Relaxed structures from a DFT study of SiHMe3 adsorbed on TiN(111), with a full layer of O in the places of the next N, and H on one O in three

They can include metastable forms and reference structures, such as a clean host or a free molecule. Learned potentials proposed many of the starting structures, and made any amorphous part.

A slab (C3H14N36O24SiTi48), relaxed in r2SCAN+rVV10 with the first 48 atoms held:
126
Lattice="10.3475 0 0 -5.1737 8.9612 0 0 0 31" pbc="T T F"
O 1.725 0 5
O 6.898 0 5
O -0.862 1.494 5
O 4.311 1.494 5
O 1.725 2.987 5
O 6.898 2.987 5
O -0.862 4.481 5
O 4.311 4.481 5
O -3.449 5.974 5
O 1.725 5.974 5
O -0.862 7.468 5
O 4.311 7.468 5
Ti 3.449 0 5.95
Ti 8.623 0 5.95
Ti 0.862 1.494 5.95
Ti 6.036 1.494 5.95
Ti -1.725 2.987 5.95
Ti 3.449 2.987 5.95
Ti 0.862 4.481 5.95
Ti 6.036 4.481 5.95
Ti -1.725 5.974 5.95
Ti 3.449 5.974 5.95
Ti -4.311 7.468 5.95
Ti 0.862 7.468 5.95
N 0 0 7.17
N 5.174 0 7.17
N 2.587 1.494 7.17
N 7.761 1.494 7.17
N 0 2.987 7.17
N 5.174 2.987 7.17
N -2.587 4.481 7.17
N 2.587 4.481 7.17
N 0 5.974 7.17
N 5.174 5.974 7.17
N -2.587 7.468 7.17
N 2.587 7.468 7.17
Ti 1.725 0 8.389
Ti 6.898 0 8.389
Ti -0.862 1.494 8.389
Ti 4.311 1.494 8.389
Ti 1.725 2.987 8.389
Ti 6.898 2.987 8.389
Ti -0.862 4.481 8.389
Ti 4.311 4.481 8.389
Ti -3.449 5.974 8.389
Ti 1.725 5.974 8.389
Ti -0.862 7.468 8.389
Ti 4.311 7.468 8.389
N 0.861 1.497 9.616
N 6.034 1.498 9.616
N -1.72 2.988 9.616
N 3.453 2.988 9.616
N 0.86 4.477 9.614
N 6.034 4.477 9.613
N -1.726 5.978 9.616
N 3.448 5.978 9.616
N -4.307 7.468 9.616
N 0.867 7.468 9.616
N -1.727 8.958 9.614
N 3.447 8.958 9.614
Ti 2.586 1.493 10.838
Ti 7.76 1.493 10.838
Ti -2.587 4.48 10.838
Ti 2.587 4.48 10.838
Ti -0.001 5.973 10.838
Ti 5.173 5.973 10.838
Ti 0 8.96 10.838
Ti 5.173 8.96 10.838
Ti 0.001 2.989 10.857
Ti 5.175 2.99 10.857
Ti -2.585 7.47 10.857
Ti 2.588 7.47 10.857
N -0.857 1.501 12.068
N 4.316 1.502 12.068
N 1.712 2.987 12.07
N 6.886 2.987 12.069
N -0.856 4.47 12.069
N 4.317 4.469 12.07
N -3.445 5.982 12.067
N 1.73 5.983 12.069
N -0.875 7.469 12.069
N 4.298 7.468 12.07
N 1.731 8.95 12.07
N -3.442 8.95 12.07
Ti 6.076 1.424 13.249
Ti 8.545 2.988 13.248
Ti -1.686 5.906 13.248
Ti 5.956 7.469 13.249
Ti 3.49 0.071 13.26
Ti 8.664 0.072 13.258
Ti 0.903 1.424 13.252
Ti 3.369 2.988 13.253
Ti 6.076 4.549 13.255
Ti 0.904 4.55 13.256
Ti 3.491 5.904 13.252
Ti 0.781 7.468 13.251
O 2.586 1.49 14.271
O 7.759 1.494 14.273
O 2.585 4.478 14.272
O 7.759 4.478 14.278
O -0.004 5.97 14.273
O 5.175 5.97 14.273
O -0.001 8.959 14.272
O 5.172 8.958 14.271
O 0.001 2.982 14.38
O 5.169 2.983 14.38
O -2.588 7.468 14.38
O 2.585 7.465 14.384
H 0.001 3.003 15.344
H 5.188 2.963 15.344
H -2.615 7.451 15.344
H 2.582 7.459 15.347
H 6.997 2.83 16.324
H -0.773 4.636 16.326
H 6.72 5.959 16.325
C 6.764 3.013 17.377
C -0.815 4.338 17.377
C -3.347 6.072 17.376
H 5.691 3.198 17.495
H -0.44 3.316 17.491
H -2.648 6.908 17.488
H 7 2.099 17.925
H -0.142 4.998 17.927
H 6.094 6.328 17.928
Si -2.582 4.475 17.984
H -2.582 4.475 19.476

A slab (C3H14N36O24SiTi48), relaxed in r2SCAN+rVV10 with the first 48 atoms held:
126
Lattice="10.3475 0 0 -5.1737 8.9612 0 0 0 31" pbc="T T F"
O 1.725 0 5
O 6.898 0 5
O -0.862 1.494 5
O 4.311 1.494 5
O 1.725 2.987 5
O 6.898 2.987 5
O -0.862 4.481 5
O 4.311 4.481 5
O -3.449 5.974 5
O 1.725 5.974 5
O -0.862 7.468 5
O 4.311 7.468 5
Ti 3.449 0 5.95
Ti 8.623 0 5.95
Ti 0.862 1.494 5.95
Ti 6.036 1.494 5.95
Ti -1.725 2.987 5.95
Ti 3.449 2.987 5.95
Ti 0.862 4.481 5.95
Ti 6.036 4.481 5.95
Ti -1.725 5.974 5.95
Ti 3.449 5.974 5.95
Ti -4.311 7.468 5.95
Ti 0.862 7.468 5.95
N 0 0 7.17
N 5.174 0 7.17
N 2.587 1.494 7.17
N 7.761 1.494 7.17
N 0 2.987 7.17
N 5.174 2.987 7.17
N -2.587 4.481 7.17
N 2.587 4.481 7.17
N 0 5.974 7.17
N 5.174 5.974 7.17
N -2.587 7.468 7.17
N 2.587 7.468 7.17
Ti 1.725 0 8.389
Ti 6.898 0 8.389
Ti -0.862 1.494 8.389
Ti 4.311 1.494 8.389
Ti 1.725 2.987 8.389
Ti 6.898 2.987 8.389
Ti -0.862 4.481 8.389
Ti 4.311 4.481 8.389
Ti -3.449 5.974 8.389
Ti 1.725 5.974 8.389
Ti -0.862 7.468 8.389
Ti 4.311 7.468 8.389
N 0.86 1.497 9.615
N 6.034 1.498 9.616
N -1.721 2.988 9.616
N 3.453 2.988 9.615
N 0.86 4.477 9.613
N 6.034 4.477 9.614
N -1.726 5.978 9.616
N 3.447 5.978 9.616
N -4.307 7.468 9.616
N 0.867 7.468 9.616
N -1.726 8.957 9.613
N 3.447 8.958 9.614
Ti 5.174 0 10.838
Ti 2.586 1.493 10.836
Ti 7.759 1.492 10.839
Ti -2.587 4.48 10.838
Ti 2.586 4.48 10.838
Ti 0 5.973 10.839
Ti 5.173 5.974 10.839
Ti -5.174 8.96 10.838
Ti 0.001 2.989 10.857
Ti 5.175 2.99 10.857
Ti -2.585 7.47 10.857
Ti 2.588 7.47 10.857
N -0.859 1.502 12.067
N 4.317 1.502 12.066
N 1.711 2.989 12.067
N 6.885 2.987 12.071
N -0.856 4.47 12.07
N 4.318 4.471 12.069
N -3.445 5.983 12.069
N 1.729 5.982 12.07
N -0.875 7.467 12.069
N 4.299 7.468 12.071
N -3.444 8.949 12.067
N 1.731 8.951 12.071
Ti 3.486 0.07 13.249
Ti 0.904 1.428 13.242
Ti 3.371 2.985 13.242
Ti 8.665 0.072 13.259
Ti 6.077 1.425 13.255
Ti 8.543 2.988 13.252
Ti 0.903 4.551 13.261
Ti 6.077 4.551 13.259
Ti -1.685 5.905 13.252
Ti 3.49 5.903 13.251
Ti 0.78 7.469 13.251
Ti 5.956 7.468 13.254
O 0 -0.001 14.273
O 2.585 1.491 14.275
O 7.76 1.49 14.272
O 2.585 4.475 14.272
O 7.758 4.478 14.271
O -0.002 5.972 14.272
O 5.171 5.971 14.272
O -0.005 8.96 14.273
O -0.003 2.984 14.381
O 5.171 2.985 14.381
O -2.588 7.464 14.381
O 2.585 7.465 14.384
H -0.005 2.944 15.344
H 5.138 2.997 15.345
H -2.562 7.477 15.345
H 2.582 7.459 15.347
H 3.642 0.028 16.369
H 0.75 1.29 16.364
H 3.303 3.16 16.358
C 0.792 1.6 17.411
C 3.534 2.981 17.412
C -1.816 8.877 17.419
H 0.396 2.615 17.516
H 4.61 2.82 17.532
H -2.496 8.027 17.531
H 0.132 0.934 17.97
Si 2.561 1.501 18.019
H 3.276 3.89 17.957
H -0.906 8.643 17.975
H 2.558 1.505 19.511

A slab (C3H14N36O24SiTi48), relaxed in r2SCAN+rVV10 with the first 48 atoms held:
126
Lattice="10.3475 0 0 -5.1737 8.9612 0 0 0 31" pbc="T T F"
O 1.725 0 5
O 6.898 0 5
O -0.862 1.494 5
O 4.311 1.494 5
O 1.725 2.987 5
O 6.898 2.987 5
O -0.862 4.481 5
O 4.311 4.481 5
O -3.449 5.974 5
O 1.725 5.974 5
O -0.862 7.468 5
O 4.311 7.468 5
Ti 3.449 0 5.95
Ti 8.623 0 5.95
Ti 0.862 1.494 5.95
Ti 6.036 1.494 5.95
Ti -1.725 2.987 5.95
Ti 3.449 2.987 5.95
Ti 0.862 4.481 5.95
Ti 6.036 4.481 5.95
Ti -1.725 5.974 5.95
Ti 3.449 5.974 5.95
Ti -4.311 7.468 5.95
Ti 0.862 7.468 5.95
N 0 0 7.17
N 5.174 0 7.17
N 2.587 1.494 7.17
N 7.761 1.494 7.17
N 0 2.987 7.17
N 5.174 2.987 7.17
N -2.587 4.481 7.17
N 2.587 4.481 7.17
N 0 5.974 7.17
N 5.174 5.974 7.17
N -2.587 7.468 7.17
N 2.587 7.468 7.17
Ti 1.725 0 8.389
Ti 6.898 0 8.389
Ti -0.862 1.494 8.389
Ti 4.311 1.494 8.389
Ti 1.725 2.987 8.389
Ti 6.898 2.987 8.389
Ti -0.862 4.481 8.389
Ti 4.311 4.481 8.389
Ti -3.449 5.974 8.389
Ti 1.725 5.974 8.389
Ti -0.862 7.468 8.389
Ti 4.311 7.468 8.389
N 0.861 1.498 9.616
N 6.034 1.498 9.616
N -1.72 2.988 9.616
N 3.454 2.988 9.616
N 0.86 4.477 9.614
N 6.034 4.477 9.614
N -1.726 5.978 9.616
N 3.447 5.978 9.616
N -4.307 7.468 9.615
N 0.866 7.468 9.616
N -1.726 8.958 9.613
N 3.447 8.958 9.613
Ti 5.173 0 10.839
Ti 10.346 0 10.836
Ti 2.586 1.494 10.838
Ti 7.76 1.493 10.839
Ti -2.587 4.48 10.839
Ti 2.587 4.48 10.838
Ti -0.001 5.974 10.839
Ti 5.173 5.973 10.837
Ti 0.002 2.989 10.857
Ti 5.176 2.989 10.857
Ti -2.585 7.47 10.857
Ti 2.588 7.47 10.857
N -0.858 1.502 12.068
N 4.316 1.502 12.069
N 1.712 2.988 12.069
N 6.886 2.987 12.071
N -0.857 4.471 12.072
N 4.318 4.469 12.07
N -3.443 5.981 12.067
N 1.729 5.983 12.068
N -0.876 7.467 12.071
N 4.298 7.467 12.067
N -3.442 8.952 12.066
N 1.731 8.95 12.07
Ti 0.903 1.425 13.246
Ti 3.489 5.904 13.249
Ti 5.961 7.467 13.241
Ti 3.49 0.069 13.259
Ti 8.664 0.069 13.255
Ti 6.079 1.424 13.251
Ti 3.368 2.986 13.251
Ti 8.543 2.988 13.252
Ti 0.904 4.552 13.258
Ti 6.077 4.553 13.257
Ti -1.684 5.907 13.26
Ti 0.782 7.469 13.251
O 2.583 1.49 14.275
O 7.764 1.488 14.276
O 2.586 4.478 14.273
O 7.757 4.477 14.273
O 0.001 5.971 14.272
O 5.173 5.973 14.27
O -0.001 8.96 14.272
O 5.173 8.953 14.272
O 0 2.988 14.378
O 5.173 2.984 14.384
O -2.593 7.468 14.374
O 2.585 7.464 14.386
H 0.011 2.962 15.342
H 5.171 2.979 15.346
H -2.649 7.532 15.341
H 2.57 7.451 15.349
H -0.328 1.218 16.368
H 4.602 7.143 16.362
H -3.078 8.181 16.883
H 1.187 1.946 16.961
C 0.336 1.313 17.23
C 4.732 7.307 17.434
Si -4.263 8.562 17.72
H 4.969 6.341 17.885
H 3.787 7.654 17.864
H -0.211 1.79 18.046
C -3.686 8.549 19.499
H 2.275 0.326 19.665
H -3.294 7.571 19.784
H -4.512 8.787 20.173

A slab (C3H14N36O24SiTi48), relaxed in r2SCAN+rVV10 with the first 48 atoms held:
126
Lattice="10.3475 0 0 -5.1737 8.9612 0 0 0 31" pbc="T T F"
O 1.725 0 5
O 6.898 0 5
O -0.862 1.494 5
O 4.311 1.494 5
O 1.725 2.987 5
O 6.898 2.987 5
O -0.862 4.481 5
O 4.311 4.481 5
O -3.449 5.974 5
O 1.725 5.974 5
O -0.862 7.468 5
O 4.311 7.468 5
Ti 3.449 0 5.95
Ti 8.623 0 5.95
Ti 0.862 1.494 5.95
Ti 6.036 1.494 5.95
Ti -1.725 2.987 5.95
Ti 3.449 2.987 5.95
Ti 0.862 4.481 5.95
Ti 6.036 4.481 5.95
Ti -1.725 5.974 5.95
Ti 3.449 5.974 5.95
Ti -4.311 7.468 5.95
Ti 0.862 7.468 5.95
N 0 0 7.17
N 5.174 0 7.17
N 2.587 1.494 7.17
N 7.761 1.494 7.17
N 0 2.987 7.17
N 5.174 2.987 7.17
N -2.587 4.481 7.17
N 2.587 4.481 7.17
N 0 5.974 7.17
N 5.174 5.974 7.17
N -2.587 7.468 7.17
N 2.587 7.468 7.17
Ti 1.725 0 8.389
Ti 6.898 0 8.389
Ti -0.862 1.494 8.389
Ti 4.311 1.494 8.389
Ti 1.725 2.987 8.389
Ti 6.898 2.987 8.389
Ti -0.862 4.481 8.389
Ti 4.311 4.481 8.389
Ti -3.449 5.974 8.389
Ti 1.725 5.974 8.389
Ti -0.862 7.468 8.389
Ti 4.311 7.468 8.389
N 0.861 1.498 9.616
N 6.034 1.497 9.616
N -1.72 2.988 9.616
N 3.453 2.987 9.616
N 0.86 4.477 9.614
N 6.034 4.477 9.613
N -1.726 5.978 9.616
N 3.447 5.978 9.615
N -4.307 7.468 9.615
N 0.866 7.468 9.616
N -1.726 8.958 9.614
N 3.447 8.958 9.613
Ti 10.347 -0.001 10.837
Ti 2.586 1.493 10.84
Ti 7.76 1.493 10.838
Ti 2.587 4.48 10.839
Ti 7.76 4.479 10.838
Ti -0.001 5.973 10.839
Ti 5.172 5.973 10.835
Ti -0.001 8.96 10.84
Ti 0.002 2.989 10.857
Ti 5.175 2.99 10.857
Ti -2.585 7.47 10.857
Ti 2.587 7.47 10.856
N -0.858 1.502 12.068
N 4.315 1.5 12.071
N 1.712 2.988 12.071
N 6.886 2.986 12.069
N -0.856 4.469 12.071
N 4.318 4.47 12.069
N -3.444 5.981 12.065
N 1.729 5.983 12.069
N -0.876 7.468 12.071
N 4.298 7.469 12.066
N -3.441 8.952 12.068
N 1.731 8.95 12.069
Ti 0.903 1.423 13.249
Ti 3.49 5.906 13.248
Ti 5.96 7.47 13.241
Ti 3.49 0.069 13.268
Ti 8.662 0.072 13.255
Ti 6.077 1.424 13.252
Ti 3.369 2.987 13.252
Ti 8.541 2.99 13.252
Ti 0.906 4.551 13.258
Ti 6.077 4.551 13.253
Ti -1.684 5.906 13.253
Ti 0.782 7.467 13.251
O 2.584 1.492 14.273
O 7.76 1.491 14.273
O 2.59 4.48 14.276
O 7.756 4.478 14.275
O -0.001 5.97 14.272
O 5.174 5.977 14.273
O 0 8.958 14.272
O 5.172 8.957 14.27
O -0.002 2.984 14.384
O 5.173 2.98 14.378
O -2.594 7.461 14.375
O 2.584 7.465 14.385
H -0.003 2.977 15.347
H 5.176 2.998 15.342
H -2.661 7.391 15.339
H 2.578 7.466 15.348
H 4.517 7.858 16.329
H 4.7 4.732 16.361
H -3.218 6.734 16.867
H 6.198 4.012 17.012
C 5.348 4.662 17.238
C 4.596 7.646 17.397
Si 5.935 6.378 17.699
H 3.634 7.283 17.773
H 4.813 8.591 17.898
H 4.78 4.217 18.058
C 6.499 6.407 19.482
H -3.076 5.656 19.666
H -3.439 7.381 19.757
H 5.663 6.195 20.154

A slab (C3H14N36O24SiTi48), relaxed in rev-vdW-DF2 with the first 48 atoms held:
126
Lattice="10.362 0 0 -5.181 8.9737 0 0 0 31.0434" pbc="T T F"
O 1.727 0 5.007
O 6.908 0 5.007
O -0.863 1.496 5.007
O 4.317 1.496 5.007
O 1.727 2.991 5.007
O 6.908 2.991 5.007
O -0.863 4.487 5.007
O 4.317 4.487 5.007
O -3.454 5.982 5.007
O 1.727 5.982 5.007
O -0.863 7.479 5.007
O 4.317 7.479 5.007
Ti 3.454 0 5.958
Ti 8.635 0 5.958
Ti 0.863 1.496 5.958
Ti 6.045 1.496 5.958
Ti -1.727 2.991 5.958
Ti 3.454 2.991 5.958
Ti 0.863 4.487 5.958
Ti 6.045 4.487 5.958
Ti -1.727 5.982 5.958
Ti 3.454 5.982 5.958
Ti -4.317 7.479 5.958
Ti 0.863 7.479 5.958
N 0 0 7.18
N 5.181 0 7.18
N 2.591 1.496 7.18
N 7.772 1.496 7.18
N 0 2.991 7.18
N 5.181 2.991 7.18
N -2.591 4.487 7.18
N 2.591 4.487 7.18
N 0 5.982 7.18
N 5.181 5.982 7.18
N -2.591 7.479 7.18
N 2.591 7.479 7.18
Ti 1.727 0 8.401
Ti 6.908 0 8.401
Ti -0.863 1.496 8.401
Ti 4.317 1.496 8.401
Ti 1.727 2.991 8.401
Ti 6.908 2.991 8.401
Ti -0.863 4.487 8.401
Ti 4.317 4.487 8.401
Ti -3.454 5.982 8.401
Ti 1.727 5.982 8.401
Ti -0.863 7.479 8.401
Ti 4.317 7.479 8.401
N 0.862 1.5 9.629
N 6.043 1.5 9.629
N -1.722 2.992 9.629
N 3.458 2.992 9.629
N 0.862 4.484 9.627
N 6.042 4.484 9.627
N -1.728 5.987 9.629
N 3.453 5.987 9.629
N -4.313 7.479 9.629
N 0.868 7.479 9.629
N -1.729 8.97 9.627
N 3.452 8.97 9.627
Ti 0 -0.001 10.853
Ti 5.182 0 10.853
Ti 2.59 1.496 10.853
Ti 7.771 1.496 10.853
Ti 0.001 2.993 10.871
Ti 5.182 2.994 10.872
Ti -2.59 4.486 10.852
Ti 2.591 4.487 10.853
Ti 0 5.983 10.853
Ti 5.181 5.982 10.853
Ti -2.589 7.48 10.872
Ti 2.592 7.48 10.872
N -0.858 1.504 12.082
N 4.322 1.504 12.083
N 1.715 2.991 12.084
N 6.896 2.991 12.082
N -0.857 4.477 12.082
N 4.324 4.476 12.084
N -3.449 5.991 12.081
N 1.733 5.992 12.084
N -0.876 7.479 12.084
N 4.305 7.479 12.085
N -3.447 8.963 12.084
N 1.734 8.963 12.085
Ti 3.495 0.071 13.276
Ti 8.676 0.072 13.275
Ti 0.904 1.427 13.27
Ti 6.084 1.427 13.266
Ti 3.374 2.992 13.27
Ti 8.558 2.993 13.264
Ti 0.905 4.556 13.272
Ti 6.085 4.555 13.271
Ti -1.688 5.915 13.264
Ti 3.496 5.913 13.269
Ti 0.783 7.478 13.269
Ti 5.966 7.479 13.266
O 2.59 1.493 14.298
O 7.771 1.496 14.299
O 2.588 4.485 14.298
O 7.771 4.484 14.302
O -0.004 5.978 14.299
O 5.183 5.978 14.299
O -0.001 8.972 14.298
O 5.18 8.971 14.298
O 0.001 2.987 14.404
O 5.178 2.988 14.406
O -2.591 7.479 14.404
O 2.589 7.476 14.41
H 0.004 3.007 15.379
H 5.195 2.968 15.38
H -2.616 7.464 15.379
H 2.587 7.471 15.383
H 7.055 2.815 16.401
H -0.704 4.675 16.409
H 6.752 5.955 16.408
C 6.836 2.995 17.465
C -0.754 4.356 17.462
C -3.317 6.072 17.464
H 5.755 3.166 17.6
H -0.368 3.328 17.562
H -2.617 6.919 17.567
H 7.095 2.076 18.012
H -0.083 5.014 18.033
H 6.137 6.324 18.03
Si -2.531 4.473 18.073
H -2.528 4.473 19.573

A slab (C3H14N36O24SiTi48), relaxed in vdW-DF2 with the first 48 atoms held:
126
Lattice="10.6041 0 0 -5.3021 9.1834 0 0 0 31.7688" pbc="T T F"
O 1.768 0 5.124
O 7.069 0 5.124
O -0.883 1.531 5.124
O 4.418 1.531 5.124
O 1.768 3.061 5.124
O 7.069 3.061 5.124
O -0.883 4.592 5.124
O 4.418 4.592 5.124
O -3.535 6.122 5.124
O 1.768 6.122 5.124
O -0.883 7.653 5.124
O 4.418 7.653 5.124
Ti 3.534 0 6.098
Ti 8.837 0 6.098
Ti 0.883 1.531 6.098
Ti 6.186 1.531 6.098
Ti -1.768 3.061 6.098
Ti 3.534 3.061 6.098
Ti 0.883 4.592 6.098
Ti 6.186 4.592 6.098
Ti -1.768 6.122 6.098
Ti 3.534 6.122 6.098
Ti -4.418 7.653 6.098
Ti 0.883 7.653 6.098
N 0 0 7.348
N 5.302 0 7.348
N 2.651 1.531 7.348
N 7.953 1.531 7.348
N 0 3.061 7.348
N 5.302 3.061 7.348
N -2.651 4.592 7.348
N 2.651 4.592 7.348
N 0 6.122 7.348
N 5.302 6.122 7.348
N -2.651 7.653 7.348
N 2.651 7.653 7.348
Ti 1.768 0 8.597
Ti 7.069 0 8.597
Ti -0.883 1.531 8.597
Ti 4.418 1.531 8.597
Ti 1.768 3.061 8.597
Ti 7.069 3.061 8.597
Ti -0.883 4.592 8.597
Ti 4.418 4.592 8.597
Ti -3.535 6.122 8.597
Ti 1.768 6.122 8.597
Ti -0.883 7.653 8.597
Ti 4.418 7.653 8.597
N 0.882 1.535 9.852
N 6.184 1.535 9.852
N -1.762 3.062 9.852
N 3.54 3.062 9.852
N 0.881 4.588 9.851
N 6.183 4.588 9.85
N -1.769 6.127 9.852
N 3.533 6.127 9.853
N -4.413 7.654 9.852
N 0.889 7.654 9.853
N -1.77 9.179 9.851
N 3.532 9.179 9.851
Ti 2.65 1.53 11.097
Ti 7.952 1.53 11.098
Ti 0.002 3.064 11.131
Ti 5.304 3.064 11.131
Ti -2.651 4.591 11.097
Ti 2.651 4.591 11.098
Ti -0.001 6.122 11.097
Ti 5.301 6.122 11.097
Ti -2.649 7.656 11.131
Ti 2.653 7.656 11.133
Ti 0 9.182 11.097
Ti 5.301 9.182 11.097
N -0.879 1.537 12.364
N 4.422 1.538 12.364
N 1.757 3.061 12.365
N 7.059 3.061 12.364
N -0.878 4.583 12.364
N 4.423 4.583 12.366
N -3.531 6.129 12.363
N 1.772 6.13 12.366
N -0.894 7.654 12.366
N 4.407 7.653 12.367
N -3.529 9.175 12.365
N 1.773 9.174 12.367
Ti 3.583 0.082 13.588
Ti 8.884 0.084 13.589
Ti 0.931 1.451 13.581
Ti 6.232 1.451 13.578
Ti 3.442 3.063 13.581
Ti 8.746 3.063 13.576
Ti 0.932 4.673 13.586
Ti 6.233 4.672 13.583
Ti -1.721 6.044 13.576
Ti 3.584 6.043 13.581
Ti 0.79 7.653 13.581
Ti 6.094 7.655 13.579
O 2.65 1.528 14.606
O 7.952 1.532 14.609
O 2.649 4.59 14.607
O 7.951 4.59 14.611
O -0.004 6.118 14.609
O 5.304 6.118 14.609
O -0.001 9.182 14.607
O 5.301 9.181 14.607
O 0.002 3.056 14.718
O 5.297 3.058 14.718
O -2.651 7.655 14.718
O 2.65 7.651 14.724
H 5.302 3.041 15.689
H 0.006 3.065 15.689
H -2.668 7.65 15.69
H 2.647 7.646 15.694
H 7.151 2.912 16.8
H -0.805 4.726 16.801
H 6.906 6.113 16.802
C 6.93 3.106 17.853
C -0.863 4.435 17.854
C -3.419 6.206 17.855
H 5.856 3.296 17.969
H -0.492 3.41 17.967
H -2.718 7.04 17.971
H 7.163 2.195 18.409
H -0.19 5.091 18.411
H 6.279 6.459 18.411
Si 7.952 4.582 18.464
H 7.952 4.582 19.954
